Relaxed structures: amorphous B70Al30 oxide

A learned potential made each cell by melting and quenching, and DFT then relaxed it at 0 K.

A cell of the glass, with its volume free (Al12B28O60), relaxed in r2SCAN+rVV10:
100
Lattice="10.6577 0 0 0 10.6577 0 0 0 10.6577" pbc="T T T"
Al 1.917 8.669 0.245
O 0.312 9.456 0.205
O 7.076 10.573 0.177
O 10.595 5.084 0.367
B 9.778 8.945 0.547
Al 9.486 3.82 0.609
O 1.352 7.008 0.551
Al 5.404 5.547 1.07
O 4.773 7.213 1.054
Al 2.643 0.311 1.539
O 9.935 2.445 1.51
B 6.856 10.268 1.464
O 9.062 9.317 1.683
O 1.398 1.411 1.937
O 2.544 9.173 1.886
O 4.624 4.376 1.975
O 6.843 6.272 1.969
O 5.999 9.42 1.999
B 0.077 1.512 2.056
O 8.431 4.516 2.089
B 8.103 5.861 2.344
B 9.036 10.499 2.338
O 7.7 0.351 2.412
Al 5.832 7.777 2.405
O 4.003 0.789 2.51
O 2.494 4.954 2.798
O 10.069 0.514 2.851
B 3.785 4.547 3.021
O 8.888 6.679 3.036
O 7.097 2.855 3.102
B 8.131 3.666 3.288
O 0.281 5.523 3.344
Al 2.974 8.378 3.347
B 1.346 4.683 3.468
O 4.412 7.316 3.505
B 4.444 0.313 3.653
B 10.072 6.453 3.743
Al 7.023 1.298 3.801
O 1.221 3.529 4.173
O 6.505 7.827 4.196
O 5.538 0.659 4.347
O 4.232 4.382 4.308
O 3.732 9.836 4.308
O 8.788 3.859 4.447
O 1.818 7.719 4.362
B 5.167 7.318 4.713
O 10.208 7.298 4.809
O 7.957 9.609 4.788
B 0.72 7.966 5.095
O 8.217 1.233 5.165
B 1.218 2.719 5.248
B 5.174 4.669 5.228
B 7.292 8.466 5.184
O 5.404 6.079 5.488
B 4.216 9.484 5.606
B 8.443 10.577 5.644
O 4.7 8.227 5.745
O 0.088 2.286 5.839
O 2.458 2.279 5.788
Al 9.088 2.738 5.771
O 5.836 3.767 5.941
O 0.694 8.93 6.065
O 7.183 8.071 6.453
O 4.094 10.288 6.669
O 9.031 10.369 6.809
B 2.566 2.447 7.123
Al 5.951 6.964 7.054
B 1.447 8.999 7.195
B 4.412 0.826 7.252
O 5.612 1.357 7.284
Al 6.342 2.943 7.382
O 8.196 2.993 7.381
O 2.363 7.944 7.367
O 1.904 3.451 7.757
O 3.27 1.473 7.9
B 8.757 9.531 7.886
O 6.747 5.729 7.957
O 1.391 10.019 8.046
O 4.53 7.191 8.134
O 9.494 8.4 8.088
O 10.27 3.716 8.176
B 3.278 7.778 8.327
B 0.761 3.024 8.444
B 8.983 3.4 8.545
O 7.854 10.054 8.74
O 5.81 3.706 8.831
B 6.102 5.009 8.908
Al 1.931 0.6 9.082
O 0.818 1.921 9.212
B 9.742 7.691 9.232
O 0.001 6.709 9.271
O 6.151 8.683 9.649
O 3.198 8.123 9.667
B 7.002 9.704 9.744
O 8.54 3.479 9.802
O 5.646 5.731 10.026
Al 4.946 7.511 9.967
O 9.089 8.044 10.426
O 2.665 10.595 10.489
B 0.458 6.241 10.558

A cell of the glass, with its volume free (Al12B28O60), relaxed in r2SCAN+rVV10:
100
Lattice="10.5646 0 0 0 10.5646 0 0 0 10.5646" pbc="T T T"
B 4.051 6.999 0.148
Al 10.453 2.879 0.204
O 5.37 7.325 0.292
O 0.843 1.121 0.541
B 0.34 8.768 0.507
B 4.827 0.595 0.647
O 8.294 0.724 0.591
O 0.468 7.433 0.579
O 7.424 8.304 0.903
B 8.753 5.032 1.129
O 3.542 6.153 1.124
O 3.753 1.168 1.272
B 0.366 6.391 1.469
O 5.625 10.306 1.458
O 7.5 4.988 1.58
O 9.706 5.824 1.609
O 0.469 9.569 1.611
B 0.576 0.369 1.682
Al 7.257 0.537 1.921
O 10.289 3.088 1.898
O 1.401 5.899 2.189
B 2.757 6.059 2.216
O 6.662 2.052 2.49
O 3.861 8.761 2.462
B 3.705 1.416 2.619
B 6.572 5.277 2.57
Al 7.349 8.073 2.644
B 4.93 9.591 2.642
O 6.144 6.553 2.792
O 0.422 1.009 2.87
B 0.146 2.374 2.949
O 3.053 2.41 3.178
O 7.961 10.104 3.161
B 6.889 3.077 3.337
O 6.082 4.22 3.266
Al 4.689 7.44 3.434
O 5.897 8.874 3.422
O 4.505 0.467 3.452
O 3.397 6.116 3.451
O 8.53 7.381 3.663
O 0.215 2.993 4.18
O 7.825 2.997 4.334
B 5.334 0.992 4.479
B 7.543 10.174 4.491
O 8.2 5.306 4.741
B 8.465 6.648 4.792
O 6.488 0.46 4.882
Al 3.052 2.606 4.924
O 4.888 2.152 5.09
O 4.517 7.34 5.241
B 10.132 2.521 5.282
B 8.042 4.044 5.317
Al 3.049 6.067 5.273
O 1.603 7.051 5.276
O 8.177 9.52 5.449
O 3.077 4.237 5.62
O 2.346 1.296 5.713
O 10.104 1.306 5.778
O 0.699 9.218 5.946
O 9.407 3.581 6.005
O 8.633 7.233 6.038
B 1.202 7.962 6.136
Al 0.988 0.406 6.167
B 8.595 8.584 6.342
O 7.073 3.896 6.409
B 4.694 8.198 6.361
Al 5.713 2.709 6.565
O 5.924 8.597 6.864
O 3.588 8.546 7.048
B 3.477 4.485 7.141
O 3.26 5.916 7.139
O 4.89 4.145 7.237
B 9.929 3.935 7.26
O 0.652 3.592 7.391
O 1.157 7.662 7.603
O 9.023 8.952 7.576
O 5.472 1.446 7.682
Al 6.381 4.962 7.735
O 0.863 0.154 7.948
O 6.218 6.601 8.006
Al 0.108 9.046 7.976
Al 2.862 7.342 8.067
B 6.265 7.946 8.053
O 2.831 3.781 8.166
O 9.186 4.59 8.176
B 1.541 3.618 8.477
B 5.973 1.165 8.883
O 7.338 1.319 9.02
O 7.083 4.324 9.214
O 6.577 8.598 9.224
B 8.397 4.36 9.284
Al 0.363 0.562 9.527
O 9.583 1.752 9.519
O 1.137 3.413 9.736
O 3.259 7.404 9.705
O 0.112 9.358 9.824
O 5.149 0.848 9.949
B 8.319 1.226 9.921
O 9.089 4.225 10.53
B 6.476 8.073 10.511
